Relaxed surfaces of FePd (P4/mmm)

Miller indices refer to the conventional cell with roughly a = 2.8 Å, c = 13.8 Å. A slab's termination, or an adsorbate's site, needn't be the most stable one. Unless it was free, the lattice is the bulk crystal's, which may come from another functional.

A (001) slab (4 Fe and 4 Pd atoms, net moment 13.6 μB), relaxed in r2SCAN with the first 3 atoms held:
8
Lattice="2.8959 0 0 0 2.8959 0 0 0 25.3566" pbc="T T F"
Fe 1.448 1.448 11.54
Pd 0 0 13.092
Pd 1.448 1.448 15.069
Pd 0 0 7.169
Fe 1.448 1.448 8.695
Fe 0 0 10.123
Fe 0 0 16.681
Pd 1.448 1.448 18.231
